Relaxed structures: I4/mcm Fe2B(001) on Fd-3m MgSc2S4(100)

2 cells of Fe2B(001) on 1 of MgSc2S4(100), with [110] along [011]; the film is strained by +4.7% and +4.7% in the plane and −5.1% along its normal. The learned potential PET-MAD placed the film on the substrate, for up to three pairs of terminations. DFT then relaxed up to 6 Å on each side of the interface, with the rest of the substrate held and the rest of the film rigid, and the same atoms of each slab alone.

The interface (24 B, 48 Fe, 7 Mg, 28 S and 14 Sc atoms), relaxed in r2SCAN+rVV10:
121
Lattice="7.5195 0 0 0 7.5195 0 0 0 44.8" pbc="T T F"
S 5.632 0.377 6.733
S 1.776 1.713 7.468
Sc 3.732 0.363 8.023
Mg 7.416 0.268 8.245
S 3.67 5.584 9.407
Sc 1.825 3.394 9.502
S 0.039 5.493 9.653
S 3.916 1.965 9.98
S 7.278 2.042 9.975
Sc 5.59 3.922 9.971
Mg 3.811 7.317 11.224
S 1.825 3.767 12.195
Sc 0.116 5.681 12.341
S 5.797 3.899 12.426
S 1.787 0.047 12.498
Sc 0.025 1.949 12.45
S 5.83 7.513 12.514
Mg 3.76 3.76 13.736
S 0 1.769 14.986
S 0 5.751 14.986
Sc 1.88 0 15.065
Sc 5.64 0 15.065
S 3.76 1.769 15.143
S 3.76 5.751 15.143
Mg 0 3.76 16.394
S 1.991 0 17.645
S 5.529 0 17.645
Sc 3.76 1.88 17.724
Sc 3.76 5.64 17.724
S 1.991 3.76 17.802
S 5.529 3.76 17.802
Mg 0 0 19.053
S 3.758 2.019 20.265
S 3.758 5.432 20.291
Sc 1.824 3.689 20.393
Sc 5.684 3.691 20.378
S 7.51 5.491 20.413
S 7.505 1.933 20.596
Mg 3.867 7.503 21.457
S 1.766 0.03 22.865
S 5.817 3.739 22.991
S 1.772 3.768 23.002
Sc 7.502 5.659 22.952
S 5.637 7.479 23.184
Sc 0.022 1.896 23.5
Mg 3.826 4.129 24.317
Sc 3.478 7.357 24.625
S 0.295 5.669 25.5
S 4.051 1.988 25.556
B 0.299 1.91 26.153
B 4.056 5.665 26.22
Fe 7.341 0.004 26.888
Fe 0.852 3.812 26.905
Fe 5.974 5.104 26.94
Fe 2.164 6.188 26.941
Fe 2.208 1.358 26.953
Fe 5.947 2.469 26.952
Fe 3.478 3.77 27.043
Fe 4.75 0.036 27.064
B 0.318 1.907 27.972
B 4.07 5.672 28.016
B 4.088 1.907 28.23
B 0.321 5.668 28.215
Fe 0.916 0.041 29.021
Fe 3.429 0.027 29.025
Fe 5.973 1.287 29.023
Fe 2.189 2.528 29.025
Fe 4.724 3.791 29.042
Fe 7.236 3.774 29.014
Fe 2.203 5.049 29.032
Fe 5.954 6.276 29.029
B 0.32 1.906 30.032
B 4.08 5.669 30.033
B 4.084 1.905 30.08
B 0.319 5.666 30.064
Fe 4.705 0.007 31.063
Fe 7.223 0.04 31.076
Fe 2.185 1.286 31.072
Fe 5.985 2.525 31.072
Fe 0.944 3.771 31.068
Fe 3.464 3.803 31.074
Fe 5.951 5.042 31.077
Fe 2.216 6.289 31.076
B 0.325 1.906 32.096
B 4.084 1.906 32.096
B 0.325 5.666 32.096
B 4.084 5.666 32.096
Fe 0.948 0.026 33.098
Fe 3.46 0.026 33.098
Fe 5.964 1.282 33.098
Fe 2.204 2.53 33.098
Fe 4.708 3.786 33.098
Fe 7.22 3.786 33.098
Fe 2.204 5.042 33.098
Fe 5.964 6.29 33.098
B 0.325 1.906 34.101
B 4.084 1.906 34.101
B 0.325 5.666 34.101
B 4.084 5.666 34.101
Fe 4.708 0.026 35.103
Fe 7.22 0.026 35.103
Fe 2.204 1.282 35.103
Fe 5.964 2.53 35.103
Fe 0.948 3.786 35.103
Fe 3.46 3.786 35.103
Fe 5.964 5.042 35.103
Fe 2.204 6.29 35.103
B 0.325 1.906 36.106
B 4.084 1.906 36.106
B 0.325 5.666 36.106
B 4.084 5.666 36.106
Fe 0.948 0.026 37.108
Fe 3.46 0.026 37.108
Fe 5.964 1.282 37.108
Fe 2.204 2.53 37.108
Fe 4.708 3.786 37.108
Fe 7.22 3.786 37.108
Fe 2.204 5.042 37.108
Fe 5.964 6.29 37.108
B 4.084 1.906 38.111
B 0.325 5.666 38.111

The strained slab of I4/mcm Fe2B(001) alone (24 B and 48 Fe atoms), relaxed in r2SCAN+rVV10:
72
Lattice="7.5195 0 0 0 7.5195 0 0 0 25.6" pbc="T T F"
B 0.327 1.905 7.053
B 4.087 5.665 7.053
Fe 4.687 0.004 7.696
Fe 7.246 0.048 7.697
Fe 2.185 1.305 7.697
Fe 5.989 2.505 7.696
Fe 0.927 3.763 7.696
Fe 3.486 3.808 7.697
Fe 5.945 5.065 7.697
Fe 2.229 6.265 7.696
B 4.087 1.905 8.724
B 0.327 5.665 8.724
B 0.327 1.906 8.854
B 4.087 5.665 8.854
Fe 0.948 0.005 9.733
Fe 3.466 0.046 9.733
Fe 5.946 1.285 9.733
Fe 2.228 2.527 9.733
Fe 4.708 3.765 9.733
Fe 7.226 3.806 9.733
Fe 2.187 5.044 9.733
Fe 5.987 6.286 9.733
B 0.327 1.906 10.736
B 4.087 1.906 10.738
B 0.327 5.665 10.738
B 4.087 5.665 10.736
Fe 4.707 0.025 11.775
Fe 7.228 0.026 11.775
Fe 2.207 1.286 11.775
Fe 5.968 2.525 11.775
Fe 0.947 3.785 11.775
Fe 3.468 3.786 11.775
Fe 5.966 5.046 11.775
Fe 2.208 6.285 11.775
B 0.328 1.906 12.8
B 4.087 1.906 12.8
B 0.328 5.665 12.8
B 4.087 5.665 12.8
Fe 0.951 0.026 13.802
Fe 3.463 0.026 13.802
Fe 5.967 1.282 13.802
Fe 2.207 2.53 13.802
Fe 4.711 3.785 13.802
Fe 7.223 3.785 13.802
Fe 2.207 5.041 13.802
Fe 5.967 6.289 13.802
B 0.328 1.906 14.805
B 4.087 1.906 14.805
B 0.328 5.665 14.805
B 4.087 5.665 14.805
Fe 4.711 0.026 15.807
Fe 7.223 0.026 15.807
Fe 2.207 1.282 15.807
Fe 5.967 2.53 15.807
Fe 0.951 3.785 15.807
Fe 3.463 3.785 15.807
Fe 5.967 5.041 15.807
Fe 2.207 6.289 15.807
B 0.328 1.906 16.81
B 4.087 1.906 16.81
B 0.328 5.665 16.81
B 4.087 5.665 16.81
Fe 0.951 0.026 17.812
Fe 3.463 0.026 17.812
Fe 5.967 1.282 17.812
Fe 2.207 2.53 17.812
Fe 4.711 3.785 17.812
Fe 7.223 3.785 17.812
Fe 2.207 5.041 17.812
Fe 5.967 6.289 17.812
B 4.087 1.906 18.815
B 0.328 5.665 18.815

The interface (24 B, 48 Fe, 7 Mg, 28 S and 14 Sc atoms), relaxed in r2SCAN+rVV10:
121
Lattice="7.5195 0 0 0 7.5195 0 0 0 44.8" pbc="T T F"
S 5.632 0.377 6.65
S 1.776 1.713 7.384
Sc 3.732 0.363 7.939
Mg 7.416 0.268 8.162
S 3.67 5.584 9.323
Sc 1.825 3.394 9.419
S 0.039 5.493 9.569
S 3.916 1.965 9.896
S 7.278 2.042 9.892
Sc 5.59 3.922 9.887
Mg 3.811 7.317 11.14
S 1.825 3.767 12.112
S 5.797 3.899 12.342
Sc 0.116 5.681 12.258
S 1.787 0.047 12.415
Sc 0.025 1.949 12.367
S 5.83 7.513 12.43
Mg 3.76 3.76 13.652
S 0 1.769 14.903
S 0 5.751 14.903
Sc 1.88 0 14.981
Sc 5.64 0 14.981
S 3.76 1.769 15.06
S 3.76 5.751 15.06
Mg 0 3.76 16.311
S 1.991 0 17.562
S 5.529 0 17.562
Sc 3.76 1.88 17.64
Sc 3.76 5.64 17.64
S 1.991 3.76 17.718
S 5.529 3.76 17.718
Mg 0 0 18.969
S 3.761 2.005 20.205
S 3.77 5.555 20.227
S 0.005 2.024 20.329
Sc 1.913 3.791 20.323
Sc 5.609 3.778 20.297
S 7.511 5.503 20.329
Mg 3.897 0.047 21.656
Sc 7.503 1.845 22.793
S 1.781 3.74 22.912
S 5.737 3.722 22.899
Sc 7.453 5.658 22.873
S 1.757 7.488 22.886
S 5.821 0.035 23.121
Mg 3.789 3.903 24.484
Sc 2.338 6.957 25.284
S 3.622 1.574 25.442
S 0.047 5.509 25.421
Fe 0.967 4.085 26.985
Fe 5.794 5.433 27.011
Fe 4.622 0.29 27.101
Fe 7.08 1.541 27.081
Fe 4.524 2.89 27.112
Fe 1.992 1.639 27.157
Fe 3.416 5.278 27.174
Fe 0.746 6.596 27.295
B 6.458 3.485 28.048
B 2.692 7.201 28.048
B 2.692 3.494 28.204
B 6.42 7.248 28.206
Fe 3.332 1.58 29.132
Fe 5.873 1.617 29.126
Fe 0.815 2.916 29.096
Fe 4.578 4.091 29.142
Fe 7.043 5.358 29.116
Fe 4.544 6.623 29.135
Fe 0.855 0.39 29.168
Fe 2.065 5.394 29.159
B 2.695 3.478 30.148
B 6.462 3.488 30.144
B 2.698 7.242 30.184
B 6.457 7.244 30.152
Fe 4.584 0.351 31.17
Fe 2.074 1.606 31.172
Fe 7.082 1.617 31.17
Fe 4.587 2.86 31.174
Fe 0.813 4.103 31.162
Fe 3.328 5.358 31.174
Fe 5.84 5.357 31.171
Fe 0.818 6.62 31.177
B 2.7 3.487 32.193
B 6.46 3.487 32.193
B 2.7 7.247 32.193
B 6.46 7.247 32.193
Fe 0.82 0.351 33.196
Fe 3.324 1.607 33.196
Fe 5.836 1.607 33.196
Fe 0.82 2.863 33.196
Fe 4.58 4.111 33.196
Fe 2.076 5.367 33.196
Fe 7.083 5.367 33.196
Fe 4.58 6.623 33.196
B 2.7 3.487 34.198
B 6.46 3.487 34.198
B 2.7 7.247 34.198
B 6.46 7.247 34.198
Fe 4.58 0.351 35.2
Fe 2.076 1.607 35.2
Fe 7.083 1.607 35.2
Fe 4.58 2.863 35.2
Fe 0.82 4.111 35.2
Fe 3.324 5.367 35.2
Fe 5.836 5.367 35.2
Fe 0.82 6.623 35.2
B 2.7 3.487 36.203
B 6.46 3.487 36.203
B 2.7 7.247 36.203
B 6.46 7.247 36.203
Fe 0.82 0.351 37.205
Fe 3.324 1.607 37.205
Fe 5.836 1.607 37.205
Fe 0.82 2.863 37.205
Fe 4.58 4.111 37.205
Fe 2.076 5.367 37.205
Fe 7.083 5.367 37.205
Fe 4.58 6.623 37.205
B 2.7 3.487 38.208
B 6.46 3.487 38.208
B 2.7 7.247 38.208
B 6.46 7.247 38.208

The strained slab of I4/mcm Fe2B(001) alone (24 B and 48 Fe atoms), relaxed in r2SCAN+rVV10:
72
Lattice="7.5195 0 0 0 7.5195 0 0 0 25.6" pbc="T T F"
Fe 4.729 0.372 7.207
Fe 2.236 1.638 7.207
Fe 7.223 1.638 7.207
Fe 4.729 2.903 7.207
Fe 0.97 4.131 7.207
Fe 3.463 5.397 7.207
Fe 5.995 5.397 7.207
Fe 0.97 6.663 7.207
B 2.849 3.518 8.211
B 6.609 3.518 8.211
B 2.849 7.277 8.211
B 6.609 7.277 8.211
Fe 0.97 0.365 9.23
Fe 3.457 1.638 9.23
Fe 6.002 1.638 9.23
Fe 0.97 2.91 9.23
Fe 4.729 4.125 9.23
Fe 2.242 5.397 9.23
Fe 7.217 5.397 9.23
Fe 4.729 6.67 9.23
B 2.849 3.518 10.239
B 6.609 3.518 10.239
B 2.849 7.277 10.239
B 6.609 7.277 10.239
Fe 4.729 0.379 11.273
Fe 2.228 1.638 11.273
Fe 7.23 1.638 11.273
Fe 4.729 2.896 11.273
Fe 0.97 4.139 11.273
Fe 3.471 5.397 11.273
Fe 5.988 5.397 11.273
Fe 0.97 6.656 11.273
B 2.849 3.518 12.299
B 6.609 3.518 12.299
B 2.849 7.277 12.299
B 6.609 7.277 12.299
Fe 0.97 0.382 13.301
Fe 3.473 1.638 13.301
Fe 5.985 1.638 13.301
Fe 0.97 2.894 13.301
Fe 4.729 4.141 13.301
Fe 2.225 5.397 13.301
Fe 7.233 5.397 13.301
Fe 4.729 6.653 13.301
B 2.849 3.518 14.304
B 6.609 3.518 14.304
B 2.849 7.277 14.304
B 6.609 7.277 14.304
Fe 4.729 0.382 15.306
Fe 2.225 1.638 15.306
Fe 7.233 1.638 15.306
Fe 4.729 2.894 15.306
Fe 0.97 4.141 15.306
Fe 3.473 5.397 15.306
Fe 5.985 5.397 15.306
Fe 0.97 6.653 15.306
B 2.849 3.518 16.308
B 6.609 3.518 16.308
B 2.849 7.277 16.308
B 6.609 7.277 16.308
Fe 0.97 0.382 17.311
Fe 3.473 1.638 17.311
Fe 5.985 1.638 17.311
Fe 0.97 2.894 17.311
Fe 4.729 4.141 17.311
Fe 2.225 5.397 17.311
Fe 7.233 5.397 17.311
Fe 4.729 6.653 17.311
B 2.849 3.518 18.313
B 6.609 3.518 18.313
B 2.849 7.277 18.313
B 6.609 7.277 18.313

The interface (24 B, 48 Fe, 7 Mg, 28 S and 14 Sc atoms), relaxed in r2SCAN+rVV10:
121
Lattice="7.5195 0 0 0 7.5195 0 0 0 44.8" pbc="T T F"
S 5.632 0.377 7.131
S 1.776 1.713 7.866
Sc 3.732 0.363 8.421
Mg 7.416 0.268 8.643
S 3.67 5.584 9.805
Sc 1.825 3.394 9.901
S 0.039 5.493 10.051
S 3.916 1.965 10.378
S 7.278 2.042 10.373
Sc 5.59 3.922 10.369
Mg 3.811 7.317 11.622
S 1.825 3.767 12.593
Sc 0.116 5.681 12.74
Sc 0.025 1.949 12.848
S 5.797 3.899 12.824
S 1.787 0.047 12.897
S 5.83 7.513 12.912
Mg 3.76 3.76 14.134
S 0 1.769 15.385
S 0 5.751 15.385
Sc 1.88 0 15.463
Sc 5.64 0 15.463
S 3.76 1.769 15.541
S 3.76 5.751 15.541
Mg 0 3.76 16.792
S 1.991 0 18.043
S 5.529 0 18.043
Sc 3.76 1.88 18.122
Sc 3.76 5.64 18.122
S 1.991 3.76 18.2
S 5.529 3.76 18.2
Mg 0 0 19.451
S 3.756 2.017 20.67
S 3.743 5.489 20.679
Sc 1.874 3.739 20.812
Sc 5.631 3.761 20.776
S 0.003 5.5 20.792
S 7.494 1.969 20.916
Mg 3.793 0.003 21.958
S 5.737 3.796 23.344
Sc 7.498 5.641 23.323
S 1.76 0.018 23.38
Sc 7.449 1.871 23.435
S 1.749 3.736 23.413
S 5.642 7.435 23.526
Mg 3.794 4.185 25.02
Sc 3.392 7.37 25.323
S 4.717 1.991 25.774
S 7.511 5.88 25.905
B 2.375 5.079 26.847
B 2.178 1.294 26.938
B 6.094 1.454 26.878
B 6.02 5.156 26.852
Fe 4.151 5.723 27.504
Fe 0.398 1.967 27.58
Fe 2.806 3.208 27.563
Fe 5.386 3.318 27.63
Fe 0.44 4.432 27.598
Fe 1.588 6.972 27.578
Fe 6.537 7.097 27.563
Fe 4.119 0.788 27.675
B 2.252 1.35 28.728
B 6.01 1.397 28.701
B 2.29 5.132 28.671
B 6.037 5.149 28.672
Fe 0.366 0.747 29.645
Fe 1.654 3.262 29.64
Fe 6.668 3.267 29.646
Fe 4.16 4.536 29.629
Fe 0.394 5.753 29.639
Fe 2.886 7.008 29.633
Fe 5.398 7.02 29.645
Fe 4.149 2.039 29.684
B 2.255 1.371 30.639
B 2.27 5.135 30.636
B 6.023 5.145 30.641
B 6.023 1.384 30.651
Fe 4.14 0.753 31.675
Fe 0.38 2.001 31.675
Fe 2.884 3.257 31.675
Fe 5.396 3.257 31.675
Fe 0.38 4.513 31.675
Fe 4.14 5.761 31.675
Fe 1.636 7.017 31.675
Fe 6.644 7.017 31.675
B 2.26 1.377 32.677
B 6.02 1.377 32.677
B 2.26 5.137 32.677
B 6.02 5.137 32.677
Fe 0.38 0.753 33.68
Fe 4.14 2.001 33.68
Fe 1.636 3.257 33.68
Fe 6.644 3.257 33.68
Fe 4.14 4.513 33.68
Fe 0.38 5.761 33.68
Fe 2.884 7.017 33.68
Fe 5.396 7.017 33.68
B 2.26 1.377 34.682
B 6.02 1.377 34.682
B 2.26 5.137 34.682
B 6.02 5.137 34.682
Fe 4.14 0.753 35.684
Fe 0.38 2.001 35.684
Fe 2.884 3.257 35.684
Fe 5.396 3.257 35.684
Fe 0.38 4.513 35.684
Fe 4.14 5.761 35.684
Fe 1.636 7.017 35.684
Fe 6.644 7.017 35.684
B 2.26 1.377 36.687
B 6.02 1.377 36.687
B 2.26 5.137 36.687
B 6.02 5.137 36.687
Fe 0.38 0.753 37.689
Fe 4.14 2.001 37.689
Fe 1.636 3.257 37.689
Fe 6.644 3.257 37.689
Fe 4.14 4.513 37.689
Fe 0.38 5.761 37.689
Fe 2.884 7.017 37.689
Fe 5.396 7.017 37.689

The strained slab of I4/mcm Fe2B(001) alone (24 B and 48 Fe atoms), relaxed in r2SCAN+rVV10:
72
Lattice="7.5195 0 0 0 7.5195 0 0 0 25.6" pbc="T T F"
B 2.252 1.37 7.571
B 6.012 1.37 7.572
B 2.252 5.129 7.572
B 6.012 5.13 7.572
Fe 4.132 0.78 8.176
Fe 0.372 1.959 8.175
Fe 2.841 3.25 8.175
Fe 5.423 3.25 8.175
Fe 0.372 4.54 8.176
Fe 4.132 5.719 8.175
Fe 1.663 7.009 8.175
Fe 6.601 7.009 8.175
B 2.252 1.37 9.368
B 6.012 1.37 9.368
B 2.252 5.13 9.368
B 6.012 5.13 9.368
Fe 0.372 0.742 10.264
Fe 4.132 1.998 10.264
Fe 1.624 3.25 10.264
Fe 6.639 3.25 10.264
Fe 4.132 4.502 10.264
Fe 0.372 5.757 10.264
Fe 2.88 7.01 10.264
Fe 5.384 7.009 10.264
B 2.252 1.37 11.265
B 6.012 1.37 11.265
B 2.252 5.13 11.265
B 6.012 5.13 11.265
Fe 4.132 0.746 12.299
Fe 0.372 1.994 12.299
Fe 2.876 3.25 12.299
Fe 5.388 3.25 12.299
Fe 0.372 4.506 12.299
Fe 4.132 5.753 12.299
Fe 1.628 7.009 12.299
Fe 6.636 7.009 12.299
B 2.252 1.37 13.301
B 6.012 1.37 13.301
B 2.252 5.13 13.301
B 6.012 5.13 13.301
Fe 0.372 0.746 14.304
Fe 4.132 1.994 14.304
Fe 1.628 3.25 14.304
Fe 6.636 3.25 14.304
Fe 4.132 4.506 14.304
Fe 0.372 5.753 14.304
Fe 2.876 7.009 14.304
Fe 5.388 7.009 14.304
B 2.252 1.37 15.306
B 6.012 1.37 15.306
B 2.252 5.13 15.306
B 6.012 5.13 15.306
Fe 4.132 0.746 16.308
Fe 0.372 1.994 16.308
Fe 2.876 3.25 16.308
Fe 5.388 3.25 16.308
Fe 0.372 4.506 16.308
Fe 4.132 5.753 16.308
Fe 1.628 7.009 16.308
Fe 6.636 7.009 16.308
B 2.252 1.37 17.311
B 6.012 1.37 17.311
B 2.252 5.13 17.311
B 6.012 5.13 17.311
Fe 0.372 0.746 18.313
Fe 4.132 1.994 18.313
Fe 1.628 3.25 18.313
Fe 6.636 3.25 18.313
Fe 4.132 4.506 18.313
Fe 0.372 5.753 18.313
Fe 2.876 7.009 18.313
Fe 5.388 7.009 18.313
